Relaxed structures: F-43m AlSb(110) on I-42d AgAlSe2(101)

4 cells of AlSb(110) on 3 of AgAlSe2(101), with [1-1-1] along [1-3-1]; the film is strained by +2.8% and +0.6% in the plane and −0.8% along its normal. The learned potential PET-MAD placed the film on the substrate, for up to three pairs of terminations. DFT then relaxed up to 6 Å on each side of the interface, with the rest of the substrate held and the rest of the film rigid, and the same atoms of each slab alone.

The interface (24 Ag, 68 Al, 44 Sb and 48 Se atoms), relaxed in r2SCAN+rVV10:
184
Lattice="8.9642 6.2045 0 -8.9642 6.2045 0 0 0 57.6" pbc="T T F"
Se -7.383 6.733 7.194
Se -1.407 6.733 7.194
Se 4.569 6.733 7.194
Se -4.319 4.367 8.018
Se 1.657 4.367 8.018
Se -1.331 10.572 8.018
Al 2.615 2.254 8.302
Al -0.373 8.458 8.302
Al 5.603 8.458 8.302
Al -2.96 6.144 8.854
Al 3.016 6.144 8.854
Al 0.028 12.348 8.854
Se -1.349 1.885 9.441
Se -4.338 8.09 9.441
Se 1.639 8.09 9.441
Ag 0.173 3.979 10.147
Ag -2.815 10.183 10.147
Ag 3.161 10.183 10.147
Se -7.697 5.691 10.873
Se -1.721 5.691 10.873
Se 4.255 5.691 10.873
Ag -5.964 7.609 11.46
Ag 0.012 7.609 11.46
Ag 5.988 7.609 11.46
Se -4.482 3.408 12.364
Se 1.494 3.408 12.364
Se -1.494 9.613 12.364
Al -2.988 5.214 12.828
Al 2.988 5.214 12.828
Al 0 11.418 12.828
Se -1.276 0.92 13.482
Se -4.264 7.125 13.482
Se 1.712 7.125 13.482
Al 0 2.831 14.137
Al -2.988 9.036 14.137
Al 2.988 9.036 14.137
Se -1.494 4.637 14.601
Se 4.482 4.637 14.601
Se 1.494 10.842 14.601
Ag -5.976 6.653 15.446
Ag 0 6.653 15.446
Ag 5.976 6.653 15.446
Se 1.276 2.359 16.101
Se -1.712 8.564 16.101
Se 4.264 8.564 16.101
Ag -2.988 4.27 16.756
Ag 2.988 4.27 16.756
Ag 0 10.475 16.756
Se -4.482 6.286 17.601
Se 1.494 6.286 17.601
Se 7.47 6.286 17.601
Al 0 1.887 18.065
Al -2.988 8.092 18.065
Al 2.988 8.092 18.065
Se -1.276 3.798 18.72
Se 4.7 3.798 18.72
Se 1.712 10.003 18.72
Al -5.976 5.709 19.374
Al 0 5.709 19.374
Al 5.976 5.709 19.374
Se 1.494 1.311 19.838
Se -1.494 7.515 19.838
Se 4.482 7.515 19.838
Ag -2.988 3.326 20.684
Ag 2.988 3.326 20.684
Ag 0 9.531 20.684
Se -4.7 5.237 21.338
Se 1.276 5.237 21.338
Se 7.252 5.237 21.338
Ag 2.942 7.174 21.942
Ag -2.976 7.141 22.007
Ag 0.164 0.829 22.11
Se -1.442 2.85 22.799
Se 1.505 9.185 22.805
Se -4.528 9.116 22.852
Al 0.046 4.66 23.306
Al 5.979 4.707 23.269
Al -5.947 4.756 23.318
Se -1.236 6.6 23.922
Se 4.662 6.623 23.861
Se -7.234 6.582 24.246
Al -3.011 2.323 24.54
Al -0.04 8.581 24.542
Al 3.104 2.293 24.759
Se -4.317 4.263 24.97
Se -1.429 10.462 25
Se 1.458 4.03 25.162
Ag 3.183 5.941 25.881
Ag -2.606 6.064 26.13
Se 1.449 8.089 26.336
Ag 0.272 12.178 26.433
Se -4.153 8.318 26.461
Se -1.961 1.795 26.596
Ag 2.628 10.31 26.713
Ag -0.658 4.04 26.806
Ag 5.478 4.66 26.954
Sb -1.26 5.93 28.615
Sb 3.452 5.875 28.613
Al -3.688 7.232 28.599
Al 1.076 7.233 28.567
Al 5.778 7.235 28.626
Sb 7.744 5.403 28.718
Sb -5.775 5.643 28.767
Al 0.926 0.686 29.101
Sb -3.351 2.672 30.73
Sb 1.042 2.786 30.694
Al 3.382 4.207 30.699
Al -1.226 4.279 30.73
Sb -3.435 8.814 30.748
Sb 1.123 8.749 30.781
Al -5.648 4.077 30.868
Al -1.114 10.194 30.924
Al 1.077 1.095 32.87
Sb -5.661 5.741 32.949
Sb 3.344 5.719 32.912
Sb 7.817 5.737 32.937
Sb -1.167 5.754 32.945
Al -3.424 7.242 32.922
Al 1.1 7.208 32.945
Al 5.58 7.262 32.89
Sb -3.398 2.626 35.078
Sb 1.084 2.626 35.078
Al -5.639 4.147 35.078
Al -1.157 4.147 35.078
Al 3.325 4.147 35.078
Sb -3.398 8.831 35.078
Sb 1.084 8.831 35.078
Al -1.157 10.351 35.078
Al 1.084 1.044 37.239
Sb -5.639 5.729 37.239
Sb -1.157 5.729 37.239
Sb 3.325 5.729 37.239
Sb 7.807 5.729 37.239
Al -3.398 7.249 37.239
Al 1.084 7.249 37.239
Al 5.566 7.249 37.239
Sb -3.398 2.626 39.401
Sb 1.084 2.626 39.401
Al -5.639 4.147 39.401
Al -1.157 4.147 39.401
Al 3.325 4.147 39.401
Sb -3.398 8.831 39.401
Sb 1.084 8.831 39.401
Al -1.157 10.351 39.401
Al 1.084 1.044 41.563
Sb -5.639 5.729 41.563
Sb -1.157 5.729 41.563
Sb 3.325 5.729 41.563
Sb 7.807 5.729 41.563
Al -3.398 7.249 41.563
Al 1.084 7.249 41.563
Al 5.566 7.249 41.563
Sb -3.398 2.626 43.725
Sb 1.084 2.626 43.725
Al -5.639 4.147 43.725
Al -1.157 4.147 43.725
Al 3.325 4.147 43.725
Sb -3.398 8.831 43.725
Sb 1.084 8.831 43.725
Al -1.157 10.351 43.725
Al 1.083 1.031 45.873
Sb -5.637 5.706 45.901
Sb -1.155 5.706 45.901
Sb 3.327 5.706 45.901
Sb 7.809 5.706 45.901
Al -3.399 7.235 45.873
Al 1.083 7.235 45.873
Al 5.565 7.235 45.873
Sb -3.396 2.658 48.018
Sb 1.086 2.658 48.018
Sb -3.396 8.862 48.018
Sb 1.086 8.862 48.018
Al -5.637 4.177 48.13
Al -1.155 4.177 48.13
Al 3.327 4.177 48.13
Al -1.155 10.381 48.13
Al -7.885 6.785 49.647
Al -3.403 6.785 49.647
Al 1.079 6.785 49.647
Al 5.561 6.785 49.647
Sb -5.641 5.559 50.422
Sb -1.159 5.559 50.422
Sb 3.323 5.559 50.422
Sb 7.805 5.559 50.422

The strained slab of F-43m AlSb(110) alone (44 Al and 44 Sb atoms), relaxed in r2SCAN+rVV10:
88
Lattice="8.9642 6.2045 0 -8.9642 6.2045 0 0 0 35.84" pbc="T T F"
Sb -5.634 5.546 6.905
Sb -1.15 5.543 6.899
Sb 3.332 5.545 6.903
Sb 7.813 5.542 6.9
Al -7.875 6.78 7.666
Al -3.391 6.779 7.666
Al 1.091 6.779 7.664
Al 5.574 6.779 7.665
Al -5.625 4.166 9.197
Al -1.142 4.166 9.195
Al 3.34 4.165 9.196
Al -1.144 10.37 9.195
Sb -3.386 2.645 9.304
Sb 1.097 2.646 9.305
Sb -3.385 8.85 9.305
Sb 1.097 8.85 9.303
Al 1.097 1.017 11.45
Sb -5.627 5.697 11.423
Sb -1.144 5.696 11.422
Sb 3.336 5.695 11.423
Sb 7.818 5.697 11.423
Al -3.385 7.222 11.449
Al 1.097 7.223 11.449
Al 5.577 7.222 11.449
Sb -3.391 2.613 13.596
Sb 1.091 2.613 13.596
Al -5.632 4.133 13.596
Al -1.15 4.133 13.596
Al 3.332 4.133 13.596
Sb -3.391 8.817 13.596
Sb 1.091 8.817 13.596
Al -1.15 10.338 13.596
Al 1.091 1.031 15.758
Sb -5.632 5.715 15.758
Sb -1.15 5.715 15.758
Sb 3.332 5.715 15.758
Sb 7.814 5.715 15.758
Al -3.391 7.235 15.758
Al 1.091 7.235 15.758
Al 5.573 7.235 15.758
Sb -3.391 2.613 17.92
Sb 1.091 2.613 17.92
Al -5.632 4.133 17.92
Al -1.15 4.133 17.92
Al 3.332 4.133 17.92
Sb -3.391 8.817 17.92
Sb 1.091 8.817 17.92
Al -1.15 10.338 17.92
Al 1.091 1.031 20.081
Sb -5.632 5.715 20.082
Sb -1.15 5.715 20.082
Sb 3.332 5.715 20.082
Sb 7.814 5.715 20.082
Al -3.391 7.235 20.081
Al 1.091 7.235 20.081
Al 5.573 7.235 20.081
Sb -3.391 2.613 22.244
Sb 1.091 2.613 22.244
Al -5.632 4.133 22.243
Al -1.15 4.133 22.243
Al 3.332 4.133 22.243
Sb -3.391 8.817 22.244
Sb 1.091 8.817 22.244
Al -1.15 10.338 22.243
Al 1.091 1.017 24.391
Sb -5.63 5.692 24.42
Sb -1.148 5.692 24.42
Sb 3.335 5.692 24.42
Sb 7.817 5.692 24.42
Al -3.392 7.222 24.391
Al 1.091 7.222 24.391
Al 5.573 7.222 24.391
Sb -3.388 2.644 26.536
Sb 1.094 2.644 26.536
Sb -3.388 8.849 26.536
Sb 1.094 8.849 26.536
Al -5.63 4.163 26.649
Al -1.147 4.163 26.649
Al 3.335 4.163 26.649
Al -1.147 10.367 26.649
Al -7.878 6.772 28.165
Al -3.396 6.772 28.165
Al 1.086 6.772 28.165
Al 5.568 6.772 28.165
Sb -5.634 5.546 28.941
Sb -1.152 5.546 28.941
Sb 3.33 5.546 28.941
Sb 7.812 5.546 28.941

The interface (24 Ag, 68 Al, 44 Sb and 48 Se atoms), relaxed in r2SCAN+rVV10:
184
Lattice="8.9642 6.2045 0 -8.9642 6.2045 0 0 0 57.6" pbc="T T F"
Se -2.108 2.917 7.18
Se 3.868 2.917 7.18
Se 0.88 9.122 7.18
Ag -0.241 1.438 7.776
Ag -3.229 7.642 7.776
Ag 2.747 7.642 7.776
Ag -0.334 4.197 8.553
Ag 5.642 4.197 8.553
Ag 2.654 10.402 8.553
Se -7.333 6.631 9.04
Se -1.357 6.631 9.04
Se 4.619 6.631 9.04
Al -2.907 2.38 9.324
Al 3.069 2.38 9.324
Al 0.081 8.584 9.324
Se -4.24 4.245 10.103
Se 1.736 4.245 10.103
Se -1.252 10.45 10.103
Al -2.987 6.187 10.748
Al 2.989 6.187 10.748
Al 0.001 12.392 10.748
Se -1.502 1.778 11.203
Se -4.49 7.982 11.203
Se 1.486 7.982 11.203
Ag 0 3.775 12.048
Ag -2.988 9.979 12.048
Ag 2.988 9.979 12.048
Se -7.688 5.686 12.703
Se -1.712 5.686 12.703
Se 4.264 5.686 12.703
Ag -5.976 7.597 13.357
Ag 0 7.597 13.357
Ag 5.976 7.597 13.357
Se -4.482 3.408 14.203
Se 1.494 3.408 14.203
Se -1.494 9.613 14.203
Al -2.988 5.214 14.667
Al 2.988 5.214 14.667
Al 0 11.418 14.667
Se -1.276 0.92 15.322
Se -4.264 7.125 15.322
Se 1.712 7.125 15.322
Al 0 2.831 15.976
Al -2.988 9.036 15.976
Al 2.988 9.036 15.976
Se -1.494 4.637 16.44
Se 4.482 4.637 16.44
Se 1.494 10.842 16.44
Ag -5.976 6.653 17.285
Ag 0 6.653 17.285
Ag 5.976 6.653 17.285
Se 1.276 2.359 17.94
Se -1.712 8.564 17.94
Se 4.264 8.564 17.94
Ag -2.988 4.27 18.595
Ag 2.988 4.27 18.595
Ag 0 10.475 18.595
Se -4.482 6.286 19.441
Se 1.494 6.286 19.441
Se 7.47 6.286 19.441
Al 0 1.887 19.904
Al -2.988 8.092 19.904
Al 2.988 8.092 19.904
Se -1.276 3.798 20.559
Se 4.7 3.798 20.559
Se 1.712 10.003 20.559
Al -5.976 5.709 21.214
Al 0 5.709 21.214
Al 5.976 5.709 21.214
Se 1.494 1.311 21.677
Se -1.494 7.515 21.677
Se 4.482 7.515 21.677
Ag 2.922 3.375 22.498
Ag 0.079 9.442 22.547
Ag -2.729 3.145 22.704
Se -4.64 5.081 23.086
Se 7.402 5.279 23.085
Se 1.169 5.208 23.232
Ag 2.572 7.378 23.537
Ag -2.987 6.985 23.809
Ag 0.097 1 23.961
Se -4.321 9.193 24.458
Se 1.438 9.363 24.821
Al 5.946 4.958 24.935
Se -1.427 2.892 24.998
Al -5.814 4.872 25.139
Al 0.009 4.79 25.298
Se 4.514 6.765 25.277
Se -1.39 6.682 25.927
Se -7.015 6.776 25.932
Al -3.385 2.347 26.43
Al 3.364 2.542 26.39
Al -0.122 8.805 26.529
Se 1.86 4.447 26.863
Se -4.348 4.455 26.898
Se -1.739 10.59 26.899
Al -2.013 6.465 28.456
Sb 0.012 1.672 28.567
Al 2.526 6.081 28.629
Sb -4.36 7.868 28.592
Al -6.702 6.493 28.679
Sb 4.917 7.386 28.747
Sb 0.385 7.72 28.845
Al 7.189 5.984 28.873
Sb -6.443 4.622 30.643
Sb -2.042 4.686 30.571
Al -4.205 3.051 30.683
Al 0.148 3.066 30.775
Sb 2.429 4.569 30.818
Al -4.286 9.309 30.837
Al 0.347 9.303 30.959
Sb -1.957 10.645 30.96
Sb 0.238 1.51 32.944
Al -6.485 6.163 32.882
Al -2.021 6.162 32.863
Al 2.521 6.186 32.943
Sb -4.257 7.679 32.943
Sb 4.735 7.745 32.911
Al 6.968 6.209 32.961
Sb 0.263 7.636 33.003
Al -4.239 3.083 35.088
Al 0.243 3.083 35.088
Sb -6.48 4.603 35.088
Sb -1.998 4.603 35.088
Sb 2.484 4.603 35.088
Al -4.239 9.287 35.088
Al 0.243 9.287 35.088
Sb -1.998 10.808 35.088
Sb 0.243 1.501 37.25
Al -6.48 6.185 37.25
Al -1.998 6.185 37.25
Al 2.484 6.185 37.25
Al 6.966 6.185 37.25
Sb -4.239 7.706 37.25
Sb 0.243 7.706 37.25
Sb 4.725 7.706 37.25
Al -4.239 3.083 39.412
Al 0.243 3.083 39.412
Sb -6.48 4.603 39.412
Sb -1.998 4.603 39.412
Sb 2.484 4.603 39.412
Al -4.239 9.287 39.412
Al 0.243 9.287 39.412
Sb -1.998 10.808 39.412
Sb 0.243 1.501 41.574
Al -6.48 6.185 41.574
Al -1.998 6.185 41.574
Al 2.484 6.185 41.574
Al 6.966 6.185 41.574
Sb -4.239 7.706 41.574
Sb 0.243 7.706 41.574
Sb 4.725 7.706 41.574
Al -4.239 3.083 43.736
Al 0.243 3.083 43.736
Sb -6.48 4.603 43.736
Sb -1.998 4.603 43.736
Sb 2.484 4.603 43.736
Al -4.239 9.287 43.736
Al 0.243 9.287 43.736
Sb -1.998 10.808 43.736
Sb 0.245 1.524 45.912
Al -6.481 6.199 45.883
Al -1.999 6.199 45.883
Al 2.483 6.199 45.883
Al 6.965 6.199 45.883
Sb -4.237 7.728 45.912
Sb 0.245 7.728 45.912
Sb 4.727 7.728 45.912
Sb -6.478 4.572 48.029
Sb -1.996 4.572 48.029
Sb 2.486 4.572 48.029
Sb -1.996 10.776 48.029
Al -4.237 3.053 48.141
Al 0.245 3.053 48.141
Al -4.237 9.258 48.141
Al 0.245 9.258 48.141
Al -6.485 6.649 49.657
Al -2.003 6.649 49.657
Al 2.479 6.649 49.657
Al 6.961 6.649 49.657
Sb 0.241 1.67 50.433
Sb -4.241 7.875 50.433
Sb 0.241 7.875 50.433
Sb 4.723 7.875 50.433
